Relaxed structures from a DFT study of these cases:
- Fe on Ga's site with added H near the interface of amorphous Al2O3 on amorphous InGaZnO4
- Fe on Ga's site near the interface of amorphous Al2O3 on amorphous InGaZnO4

They can include metastable forms and reference structures, such as a clean host or a free molecule. Learned potentials proposed many of the starting structures, and made any amorphous part.

A periodic cell (Al52FeGa19In20O158Zn20, charge +1, net moment 4 μB), relaxed in r2SCAN:
270
Lattice="11 0 0 0 11 0 0 0 25.6374" pbc="T T T"
O 7.574 9.486 0.227
O 0.275 9.919 0.242
Ga 8.303 3.754 0.315
In 2.577 3.955 0.5
Zn 6.938 0.255 0.685
Zn 3.543 0.549 0.675
O 5.707 7.192 0.663
Ga 5.696 5.306 1.081
O 8.971 5.334 1.093
In 3.58 7.52 1.083
O 1.392 7.723 1.138
In 9.41 9.092 1.056
O 5.85 3.232 1.182
In 10.951 6.145 1.163
O 3.841 5.391 1.33
O 9.087 2.67 1.617
Zn 10.994 2.898 1.642
O 3.341 9.828 1.609
O 0.407 0.972 1.743
O 3.084 2.207 1.652
Zn 1.463 9.648 1.84
O 0.934 4.481 2.187
O 5.83 0.296 2.368
O 9.642 7.546 2.541
O 8.791 10.599 2.479
Ga 5.8 2.129 2.586
O 6.397 5.563 2.874
Zn 8.451 5.815 2.948
Ga 10.364 0.313 3.09
O 4.3 7.709 3.096
Ga 2.843 2.038 3.448
Zn 8.857 2.888 3.515
O 0.399 9.737 3.499
In 4.277 9.895 3.497
O 1.047 6.723 3.726
O 7.159 2.109 3.843
O 4.595 2.701 3.905
Zn 4.983 4.71 3.979
Ga 1.339 4.881 3.982
Ga 10.729 7.991 3.976
In 7.371 10.932 4.139
O 2.927 0.386 4.203
O 9.359 4.565 4.263
Zn 2.867 7.135 4.264
In 6.037 7.33 4.293
O 1.629 3.021 4.37
O 10.106 1.475 4.497
O 6.023 9.395 4.484
O 3.207 5.206 4.599
O 7.928 6.911 5.021
Zn 1.597 10.202 5.026
O 2.951 8.845 5.131
Ga 5.72 2.448 5.51
O 6.169 4.258 5.548
O 8.744 10.085 5.512
Zn 0.13 2.968 5.667
O 10.648 8.154 5.78
O 0.852 4.928 5.92
O 6.565 0.908 5.955
In 8.287 5.003 5.967
O 5.071 6.834 6.142
In 2.793 4.099 6.427
In 9.766 0.57 6.494
O 4.149 2.402 6.627
In 8.656 8.252 6.599
Zn 0.281 6.56 6.734
O 0.839 10.784 6.725
In 3.874 8.3 6.926
O 9.718 2.659 7.034
Zn 2.747 0.958 7.058
O 1.505 2.559 7.19
O 4.16 10.408 7.298
Zn 5.678 5.407 7.367
O 9.403 6.32 7.398
O 1.733 7.703 7.611
In 6.359 10.819 7.673
O 7.428 4.449 7.804
O 7.05 8.819 7.849
Ga 0.816 9.321 7.871
O 8.419 0.44 8.148
O 4.006 4.558 8.135
In 8.066 2.57 8.526
Ga 4.389 2.694 8.589
O 10.122 9.095 8.614
O 6.057 1.877 8.676
In 0.217 3.074 8.786
Zn 8.55 5.523 9.029
O 4.179 8.318 9.034
O 3.307 1.156 9.092
Ga 3.868 10.221 9.189
O 5.921 6.098 9.314
O 1.95 9.771 9.356
O 10.921 1.139 9.512
Zn 2.219 7.651 9.586
O 9.42 3.819 9.67
In 6.282 8.122 9.679
O 5.66 10.369 9.864
O 1.659 3.914 10.014
In 9.345 10.943 9.992
Zn 1.623 0.555 10.061
Ga 4.503 5.265 10.112
Ga 10.017 7.959 10.112
O 8.371 7.088 10.225
O 4.472 3.411 10.42
O 0.469 6.931 10.377
Zn 6.092 1.257 10.567
O 8.041 1.506 10.589
O 3.117 6.396 10.725
Ga 2.816 3.013 11.224
O 9.786 9.399 11.308
In 1.118 5.317 11.6
O 2.161 1.374 11.681
In 9.173 2.806 11.745
O 3.454 9.187 11.845
Zn 8.082 6.349 12.03
Fe 4.238 7.419 11.975
O 5.924 8.373 11.964
O 5.163 5.939 12.058
O 5.189 1.171 12.235
O 10.939 3.622 12.275
Zn 5.073 10.263 12.344
O 8.117 4.549 12.387
O 2.714 4.218 12.587
O 10.106 0.985 12.752
Ga 0.926 1.228 13.024
Ga 9.868 9.076 13.134
O 8.398 7.827 13.248
Ga 2.297 9.081 13.319
O 0.566 8.279 13.42
Zn 4.247 4.82 13.48
O 3.265 7.264 13.486
O 0.417 5.636 13.61
Ga 5.912 2.026 13.654
O 7.771 2.181 13.693
Ga 6.721 8.384 13.78
O 1.594 10.732 13.877
O 5.854 3.841 13.972
Al 7.735 4.054 14.043
O 6.276 10.146 14.034
Al 0.056 3.971 14.074
O 0.956 2.458 14.338
Al 0.604 6.975 14.655
O 9.541 9.967 14.676
In 9.31 1.096 14.792
O 9.415 3.727 14.841
O 7.494 5.591 15.003
O 3.157 9.193 15.056
O 5.739 7.58 15.207
O 5.318 1.433 15.341
Al 3.666 7.479 15.346
O 4.138 5.679 15.359
Al 2.006 10.425 15.631
Al 6.189 10.91 15.635
O 1.982 6.749 15.683
O 10.22 7.244 15.686
O 3.084 3.393 15.804
Al 5.851 5.675 15.802
O 0.673 4.259 16.019
Al 1.417 2.503 16.072
Al 2.451 5.034 16.08
Al 8.641 6.5 16.073
O 7.812 0.328 16.198
Al 9.86 8.986 16.163
O 2.281 0.991 16.293
O 8.177 8.259 16.335
O 0.544 9.643 16.348
Al 4.608 2.744 16.393
O 10.551 1.862 16.499
Al 9.813 3.554 16.672
O 5.775 4.081 16.736
O 5.535 9.735 16.767
Al 6.521 8.212 16.926
O 8.928 5.123 17.181
O 8.083 2.789 17.255
O 6.67 6.381 17.343
O 3.957 7.653 17.288
Al 7.286 4.301 17.626
O 2.771 10.16 17.677
Al 7.891 1.13 17.772
O 2.512 5.209 17.846
O 4.317 1.938 17.918
Al 4.221 9.297 17.858
O 1.557 2.583 18.041
Al 2.658 1.056 18.135
Al 1.034 9.585 18.057
Al 2.74 6.865 18.35
O 10.332 3.51 18.493
O 10.173 9.091 18.455
O 6.482 0.51 18.642
Al 10.891 1.775 18.609
O 1.384 7.949 18.558
O 9.327 0.791 18.737
Al 1.161 4.294 18.656
O 6.734 8.488 18.704
O 0.889 0.198 18.808
O 0.126 5.744 18.877
Al 7.205 6.775 19.142
Al 9.464 5.044 19.206
Al 10.703 7.433 19.247
O 7.471 4.744 19.327
O 8.948 6.839 19.297
Al 5.129 1.509 19.47
O 4.557 9.336 19.64
Al 9.483 10.277 19.627
Al 6.385 9.957 19.799
O 3.352 0.888 19.876
O 3.462 6.729 19.955
O 5.952 6.384 20.346
O 0.453 1.911 20.423
O 1.879 4.237 20.351
O 5.998 2.8 20.452
O 8.005 10.151 20.501
Al 0.98 0.196 20.699
Al 6.155 4.621 20.796
Al 4.848 7.757 20.756
O 2.078 9.76 20.84
O 5.576 0.349 20.88
O 9.769 4.719 20.936
Al 3.766 10.476 20.948
O 0.11 7.485 20.979
Al 2.949 5.468 21.073
O 10.46 10.341 21.05
Al 1.288 2.988 21.478
O 6.206 8.774 21.461
O 4.381 4.569 21.642
Al 6.603 1.659 21.824
Al 0.052 5.793 21.805
Al 1.666 8.177 21.768
O 3.614 8.24 22.013
Al 7.595 9.614 22.138
O 1.817 6.282 22.156
O 8.27 2.343 22.253
O 7.193 4.857 22.304
Al 8.88 4.197 22.392
O 0.995 0.474 22.515
O 2.688 2.457 22.503
O 0.421 3.968 22.634
O 3.869 10.935 22.76
Al 4.141 3.365 22.924
Al 10.61 10.241 22.855
O 6.99 0.102 23.007
O 9.067 9.081 22.988
O 5.611 2.395 23.131
O 9.788 5.948 23.086
Al 2.463 0.851 23.302
O 0.77 8.862 23.27
O 5.03 6.442 23.607
Al 4.148 7.912 23.642
Al 6.584 5.761 23.713
Al 5.351 10.835 23.747
Al 9.282 7.467 23.767
Al 8.708 1.727 23.876
O 10.004 0.535 24.18
O 9.314 3.548 24.212
O 7.584 7.169 24.198
Al 0.102 3.938 24.333
O 5.363 9.128 24.254
O 4.061 3.478 24.692
O 2.832 8.056 24.774
O 2.143 0.534 24.964
Al 5.717 2.651 25.028
Al 1.046 8.402 25.013
O 6.695 4.609 25.101
O 5.198 0.814 25.239
O 7.506 1.956 25.187
O 1 5.154 25.214
O 10.271 7.668 25.232
Al 6.561 8.226 25.205
O 0.585 2.581 25.35
Al 0.438 0.749 25.503

A periodic cell (Al52FeGa19In20O158Zn20, charge +1), relaxed in r2SCAN:
270
Lattice="11 0 0 0 11 0 0 0 25.6374" pbc="T T T"
O 7.577 9.486 0.218
O 0.275 9.917 0.235
Ga 8.301 3.759 0.313
In 2.575 3.952 0.5
O 5.702 7.191 0.649
Zn 6.951 0.258 0.679
Zn 3.545 0.545 0.672
In 9.412 9.088 1.049
Ga 5.694 5.306 1.075
O 8.974 5.332 1.099
In 3.578 7.519 1.075
O 1.391 7.724 1.134
O 5.846 3.231 1.171
In 10.955 6.142 1.173
O 3.84 5.391 1.32
O 3.084 2.201 1.646
O 9.085 2.664 1.605
Zn 10.99 2.892 1.636
O 3.34 9.821 1.596
O 0.409 0.967 1.738
Zn 1.462 9.65 1.836
O 0.937 4.465 2.183
O 5.827 0.286 2.354
O 9.643 7.549 2.535
O 8.791 10.607 2.455
Ga 5.794 2.12 2.567
O 6.396 5.562 2.861
Zn 8.451 5.818 2.956
Ga 10.364 0.307 3.083
O 4.306 7.708 3.084
Ga 2.845 2.028 3.442
Zn 8.855 2.885 3.504
O 0.397 9.733 3.495
In 4.273 9.888 3.486
O 1.041 6.708 3.696
O 7.159 2.1 3.815
O 4.597 2.691 3.889
Zn 4.985 4.703 3.962
Ga 1.334 4.87 3.979
Ga 10.737 7.984 3.968
In 7.375 10.924 4.117
O 2.916 0.371 4.185
Zn 2.863 7.119 4.231
O 9.37 4.551 4.261
In 6.037 7.326 4.287
O 1.638 3.01 4.375
O 10.108 1.474 4.486
O 6.019 9.396 4.481
O 3.206 5.197 4.569
O 7.939 6.891 4.982
Zn 1.588 10.2 5.032
O 2.929 8.827 5.105
Ga 5.737 2.44 5.487
O 6.181 4.251 5.52
O 8.769 10.062 5.461
Zn 0.134 2.959 5.667
O 10.666 8.125 5.774
O 6.632 0.925 5.944
O 0.858 4.917 5.915
In 8.288 4.989 5.96
O 5.078 6.828 6.129
In 2.806 4.068 6.394
In 9.764 0.551 6.469
O 4.172 2.357 6.59
In 8.672 8.23 6.553
O 0.823 10.758 6.733
Zn 0.294 6.544 6.755
In 3.856 8.292 6.888
O 9.738 2.636 7.041
Zn 2.768 0.954 7.05
O 1.517 2.535 7.188
O 4.158 10.415 7.255
Zn 5.654 5.373 7.35
O 9.396 6.309 7.396
O 1.737 7.691 7.649
In 6.374 10.824 7.638
O 7.431 4.415 7.786
O 7.06 8.817 7.758
Ga 0.825 9.312 7.905
O 8.448 0.415 8.139
O 4.012 4.52 8.056
In 8.084 2.547 8.523
Ga 4.422 2.721 8.563
O 6.074 1.868 8.678
O 10.144 9.069 8.665
In 0.222 3.052 8.778
Zn 8.511 5.52 9.03
O 4.204 8.333 8.966
O 3.349 1.173 9.098
Ga 3.893 10.236 9.148
O 6.007 6.083 9.285
O 1.984 9.792 9.355
O 10.96 1.138 9.573
Zn 2.296 7.688 9.638
In 6.289 8.135 9.569
O 9.424 3.812 9.672
O 5.708 10.341 9.789
O 1.634 3.967 10.007
In 9.385 10.912 9.98
Zn 1.684 0.57 10.098
O 8.347 7.08 10.245
Ga 10.014 7.915 10.16
O 4.517 3.434 10.414
Ga 4.8 5.27 10.384
O 0.544 6.959 10.425
Zn 6.117 1.195 10.56
O 8.061 1.466 10.582
O 3.436 6.58 10.77
Ga 2.832 3.096 11.192
O 9.781 9.376 11.329
In 0.983 5.276 11.607
O 2.188 1.463 11.699
In 9.147 2.797 11.747
O 3.372 9.241 11.847
Zn 7.602 6.301 11.992
Fe 4.298 7.476 12.008
O 5.801 8.443 12.019
O 5.449 5.938 12.085
O 5.203 1.178 12.228
O 10.928 3.583 12.306
O 8.117 4.532 12.396
Zn 4.922 10.307 12.435
O 2.77 4.391 12.487
O 10.105 1.007 12.774
Ga 0.923 1.278 13.018
Ga 9.795 8.999 13.135
O 8.295 7.79 13.214
Ga 2.238 9.122 13.298
Zn 4.322 4.892 13.449
O 3.405 7.324 13.43
O 0.539 8.269 13.429
O 0.38 5.625 13.623
Ga 5.913 2.013 13.667
O 7.767 2.164 13.717
Ga 6.696 8.42 13.834
O 1.565 10.767 13.884
O 5.848 3.821 14.002
Al 7.73 4.047 14.049
Al 0.031 3.968 14.11
O 6.227 10.17 14.067
O 0.994 2.495 14.342
Al 0.576 6.971 14.656
O 9.502 9.93 14.664
In 9.302 1.066 14.791
O 9.398 3.73 14.863
O 7.473 5.584 15.021
O 3.118 9.184 15.043
O 5.718 7.598 15.247
O 5.308 1.437 15.36
O 4.145 5.689 15.359
Al 3.69 7.499 15.381
O 2.003 6.747 15.604
Al 1.984 10.434 15.628
O 10.208 7.238 15.702
Al 6.175 10.922 15.672
O 3.082 3.4 15.817
Al 5.846 5.67 15.833
O 0.666 4.269 16.033
Al 1.417 2.51 16.081
Al 2.454 5.041 16.066
Al 8.626 6.49 16.082
O 7.812 0.313 16.217
Al 9.841 8.984 16.166
O 2.274 0.994 16.299
O 8.162 8.252 16.342
O 0.519 9.655 16.348
Al 4.601 2.749 16.404
O 10.546 1.861 16.49
Al 9.793 3.543 16.683
O 5.761 4.083 16.768
O 5.521 9.737 16.793
Al 6.513 8.216 16.951
O 8.912 5.119 17.195
O 8.073 2.783 17.266
O 3.935 7.661 17.298
O 6.656 6.385 17.365
Al 7.278 4.292 17.647
O 2.755 10.159 17.678
Al 7.889 1.126 17.786
O 2.498 5.228 17.831
O 4.308 1.936 17.927
Al 4.205 9.304 17.877
O 1.551 2.586 18.046
Al 2.649 1.055 18.14
Al 1.017 9.588 18.057
Al 2.73 6.87 18.367
O 10.324 3.507 18.497
O 10.162 9.092 18.461
O 6.476 0.51 18.649
Al 10.888 1.778 18.622
Al 1.153 4.301 18.645
O 1.37 7.951 18.551
O 9.325 0.794 18.747
O 6.735 8.491 18.722
O 0.882 0.2 18.811
O 0.115 5.745 18.872
Al 9.458 5.044 19.212
Al 7.2 6.775 19.158
O 7.467 4.742 19.343
O 8.942 6.838 19.309
Al 10.694 7.434 19.251
Al 5.12 1.507 19.477
O 4.551 9.333 19.649
Al 9.477 10.278 19.635
Al 6.38 9.959 19.811
O 3.343 0.882 19.881
O 3.457 6.731 19.963
O 1.874 4.244 20.343
O 0.451 1.912 20.429
O 5.944 6.382 20.355
O 5.993 2.797 20.453
O 8 10.16 20.51
Al 0.977 0.196 20.704
Al 6.149 4.617 20.802
Al 4.847 7.756 20.767
O 2.07 9.756 20.839
O 5.569 0.348 20.885
O 9.771 4.714 20.939
O 0.11 7.48 20.979
Al 3.757 10.47 20.957
Al 2.945 5.467 21.078
O 10.457 10.34 21.055
Al 1.288 2.994 21.475
O 6.206 8.774 21.465
O 4.375 4.564 21.64
Al 6.601 1.657 21.826
Al 0.052 5.79 21.81
Al 1.661 8.177 21.771
O 3.611 8.25 22.014
Al 7.594 9.615 22.146
O 1.817 6.284 22.161
O 8.268 2.343 22.252
O 7.19 4.855 22.305
Al 8.875 4.198 22.393
O 0.994 0.471 22.517
O 2.686 2.456 22.497
O 0.43 3.976 22.635
O 3.864 10.936 22.763
Al 4.138 3.363 22.923
Al 10.608 10.24 22.859
O 6.986 0.102 23.009
O 9.067 9.08 22.99
O 5.608 2.395 23.129
O 9.783 5.947 23.085
Al 2.46 0.854 23.304
O 0.766 8.859 23.27
O 5.027 6.443 23.588
Al 4.146 7.912 23.641
Al 6.581 5.764 23.711
Al 5.347 10.835 23.748
Al 9.28 7.465 23.768
Al 8.71 1.73 23.875
O 10.002 0.534 24.179
O 9.314 3.549 24.207
O 7.58 7.172 24.192
Al 0.103 3.94 24.334
O 5.36 9.128 24.252
O 4.058 3.478 24.688
O 2.828 8.051 24.767
O 2.142 0.533 24.963
Al 5.715 2.648 25.023
Al 1.044 8.397 25.012
O 6.697 4.614 25.098
O 5.198 0.815 25.236
O 7.504 1.957 25.181
O 0.998 5.154 25.217
O 10.271 7.664 25.23
Al 6.56 8.229 25.202
O 0.585 2.579 25.343
Al 0.438 0.747 25.501

A periodic cell (Al52FeGa19In20O158Zn20, charge -1, net moment 4 μB), relaxed in r2SCAN:
270
Lattice="11 0 0 0 11 0 0 0 25.6374" pbc="T T T"
O 7.583 9.483 0.204
O 0.295 9.916 0.218
Ga 8.298 3.759 0.309
In 2.566 3.946 0.489
O 5.705 7.18 0.642
Zn 6.971 0.259 0.693
Zn 3.566 0.541 0.69
In 9.42 9.09 1.047
Ga 5.689 5.293 1.076
O 8.958 5.338 1.084
In 3.574 7.511 1.083
O 1.388 7.718 1.126
O 5.841 3.225 1.164
In 10.946 6.142 1.181
O 3.834 5.385 1.294
O 3.079 2.206 1.637
O 9.084 2.669 1.596
Zn 10.988 2.889 1.641
O 3.347 9.803 1.579
O 0.403 0.965 1.727
Zn 1.468 9.642 1.84
O 0.934 4.469 2.171
O 5.813 0.289 2.33
O 8.786 10.614 2.429
O 9.64 7.544 2.529
Ga 5.794 2.119 2.572
O 6.385 5.541 2.857
Zn 8.437 5.818 2.957
Ga 10.362 0.298 3.079
O 4.281 7.687 3.088
Ga 2.83 2.025 3.435
Zn 8.854 2.877 3.506
O 0.393 9.725 3.488
In 4.263 9.87 3.487
O 1.046 6.716 3.695
O 7.162 2.086 3.81
O 4.584 2.678 3.886
Zn 4.979 4.691 3.982
Ga 1.326 4.871 3.972
Ga 10.725 7.978 3.976
O 2.886 0.349 4.127
In 7.368 10.918 4.119
O 9.36 4.555 4.242
Zn 2.865 7.117 4.293
In 6.022 7.312 4.296
O 1.61 3.003 4.352
O 6.026 9.376 4.433
O 10.097 1.469 4.468
O 3.194 5.183 4.566
O 7.923 6.881 4.992
Zn 1.595 10.188 5.04
O 2.957 8.836 5.137
Ga 5.686 2.417 5.51
O 6.16 4.22 5.529
O 8.76 10.054 5.454
Zn 0.11 2.961 5.662
O 10.646 8.125 5.777
O 6.533 0.867 5.917
O 0.839 4.916 5.896
In 8.283 4.974 5.961
O 5.036 6.826 6.125
In 2.775 4.064 6.403
In 9.758 0.545 6.465
O 4.111 2.333 6.592
In 8.643 8.235 6.586
Zn 0.271 6.536 6.75
O 0.821 10.754 6.735
O 9.695 2.638 7.007
In 3.863 8.292 6.961
Zn 2.7 0.931 7.12
O 1.471 2.533 7.177
O 4.109 10.396 7.338
Zn 5.645 5.395 7.359
O 9.389 6.301 7.391
O 1.73 7.683 7.619
In 6.316 10.821 7.668
O 7.408 4.431 7.791
O 7.01 8.815 7.8
Ga 0.796 9.297 7.902
O 3.995 4.516 8.049
O 8.406 0.415 8.114
In 8.064 2.55 8.493
O 6.052 1.87 8.628
Ga 4.388 2.709 8.552
O 10.095 9.044 8.629
In 0.226 3.043 8.803
Zn 8.512 5.517 9.021
O 3.29 1.184 9.141
O 4.164 8.324 9.093
O 5.926 6.126 9.246
Ga 3.839 10.227 9.249
O 1.92 9.769 9.368
O 10.902 1.13 9.589
O 9.41 3.802 9.635
Zn 2.238 7.592 9.581
In 6.301 8.157 9.674
O 5.656 10.404 9.837
O 1.713 3.859 9.994
In 9.316 10.889 9.952
Zn 1.601 0.518 10.148
Ga 9.983 7.891 10.141
O 8.317 7.056 10.238
Ga 4.692 5.275 10.294
O 4.564 3.402 10.38
O 0.489 6.918 10.388
Zn 6.083 1.286 10.549
O 8.039 1.483 10.581
O 3.166 6.339 10.737
Ga 2.905 2.975 11.179
O 9.773 9.364 11.31
In 1.256 5.314 11.564
O 2.176 1.391 11.731
In 9.18 2.829 11.677
O 3.381 9.427 11.84
Fe 4.202 7.52 11.929
O 5.462 5.923 11.976
Zn 7.534 6.258 11.955
O 5.936 8.502 11.965
O 10.95 3.694 12.17
O 5.225 1.235 12.254
O 8.146 4.519 12.404
Zn 5.052 10.33 12.366
O 2.862 4.205 12.526
O 10.132 1.127 12.811
Ga 0.956 1.306 13.087
Ga 9.806 8.913 13.098
O 8.322 7.717 13.232
Ga 2.288 9.168 13.317
Zn 4.377 4.906 13.39
O 0.575 8.275 13.416
O 3.278 7.361 13.496
Ga 5.936 2.047 13.7
O 0.646 5.583 13.656
O 7.79 2.193 13.822
Ga 6.706 8.432 13.754
Al 0.011 3.991 13.914
O 5.882 3.854 14.015
O 1.512 10.778 13.95
Al 7.769 4.06 14.063
O 6.283 10.191 14.069
O 1.009 2.615 14.355
Al 0.683 6.975 14.638
O 9.499 9.916 14.588
In 9.312 1.046 14.798
O 9.486 3.872 14.844
O 7.476 5.576 15.041
O 3.12 9.239 15.093
O 5.751 7.613 15.221
O 4.143 5.705 15.331
Al 3.669 7.519 15.326
O 5.329 1.449 15.388
O 10.234 7.226 15.594
O 1.999 6.779 15.749
Al 1.958 10.442 15.677
Al 6.203 10.929 15.668
Al 5.839 5.686 15.823
O 3.082 3.409 15.857
Al 8.675 6.475 16.031
Al 1.406 2.539 16.113
Al 2.496 5.064 16.111
Al 9.846 8.962 16.051
O 7.845 0.285 16.237
O 2.251 1.012 16.319
O 10.539 1.878 16.44
Al 4.603 2.755 16.425
O 0.71 4.275 16.369
O 8.212 8.223 16.367
O 0.474 9.664 16.389
Al 9.85 3.582 16.675
O 5.752 4.097 16.777
O 5.545 9.754 16.794
Al 6.529 8.215 16.927
O 8.079 2.797 17.22
O 8.928 5.141 17.198
O 3.977 7.682 17.29
O 6.639 6.39 17.372
Al 7.29 4.311 17.619
O 2.735 10.165 17.692
Al 7.913 1.147 17.779
O 4.302 1.928 17.941
O 2.605 5.233 17.881
Al 4.208 9.324 17.851
O 1.542 2.55 18.109
Al 0.987 9.58 18.102
Al 2.638 1.053 18.162
Al 2.764 6.897 18.347
O 10.289 3.49 18.524
Al 1.136 4.331 18.499
O 1.388 7.947 18.57
O 10.195 9.087 18.578
O 6.496 0.532 18.65
Al 10.896 1.796 18.702
O 6.761 8.505 18.71
O 9.334 0.81 18.767
O 0.102 5.755 18.842
O 0.872 0.197 18.858
Al 7.207 6.786 19.141
Al 9.461 5.039 19.218
O 7.469 4.728 19.33
Al 10.696 7.43 19.274
O 8.94 6.827 19.351
Al 5.125 1.504 19.48
O 4.565 9.346 19.634
Al 9.488 10.298 19.669
Al 6.394 9.967 19.794
O 3.347 0.874 19.9
O 3.472 6.766 19.963
O 1.844 4.274 20.301
O 5.957 6.386 20.345
O 0.439 1.903 20.49
O 5.997 2.795 20.453
O 8 10.179 20.521
Al 0.98 0.19 20.745
Al 6.157 4.619 20.777
Al 4.859 7.762 20.756
O 2.069 9.747 20.848
O 5.579 0.345 20.884
O 9.783 4.703 20.947
Al 2.945 5.468 21.027
O 0.121 7.459 20.998
Al 3.763 10.454 20.963
O 10.447 10.364 21.103
Al 1.308 3.033 21.447
O 6.217 8.771 21.461
O 4.374 4.564 21.606
Al 6.602 1.654 21.822
Al 0.077 5.773 21.817
Al 1.674 8.165 21.774
O 3.632 8.277 22.013
Al 7.597 9.616 22.147
O 8.268 2.338 22.247
O 1.853 6.284 22.156
O 7.19 4.855 22.292
Al 8.872 4.196 22.387
O 2.694 2.459 22.474
O 1.018 0.439 22.557
O 0.469 3.996 22.638
O 3.877 10.942 22.767
Al 4.143 3.374 22.903
Al 10.615 10.232 22.89
O 6.989 0.1 23.013
O 9.064 9.074 23
O 5.614 2.407 23.12
O 9.795 5.939 23.088
Al 2.481 0.87 23.312
O 0.767 8.835 23.273
O 5.027 6.433 23.569
Al 4.151 7.904 23.637
Al 6.58 5.756 23.703
Al 9.284 7.457 23.768
Al 5.355 10.826 23.755
Al 8.713 1.729 23.871
O 10.002 0.534 24.186
O 9.32 3.546 24.19
O 7.581 7.16 24.188
Al 0.103 3.95 24.328
O 5.367 9.118 24.25
O 4.053 3.477 24.67
O 2.834 8.038 24.762
O 2.166 0.56 24.974
Al 5.713 2.649 25.015
Al 1.05 8.384 25.013
O 6.69 4.601 25.082
O 5.204 0.817 25.228
O 7.508 1.959 25.173
O 0.99 5.165 25.213
O 10.268 7.663 25.231
Al 6.567 8.221 25.204
O 0.585 2.587 25.335
Al 0.455 0.751 25.5
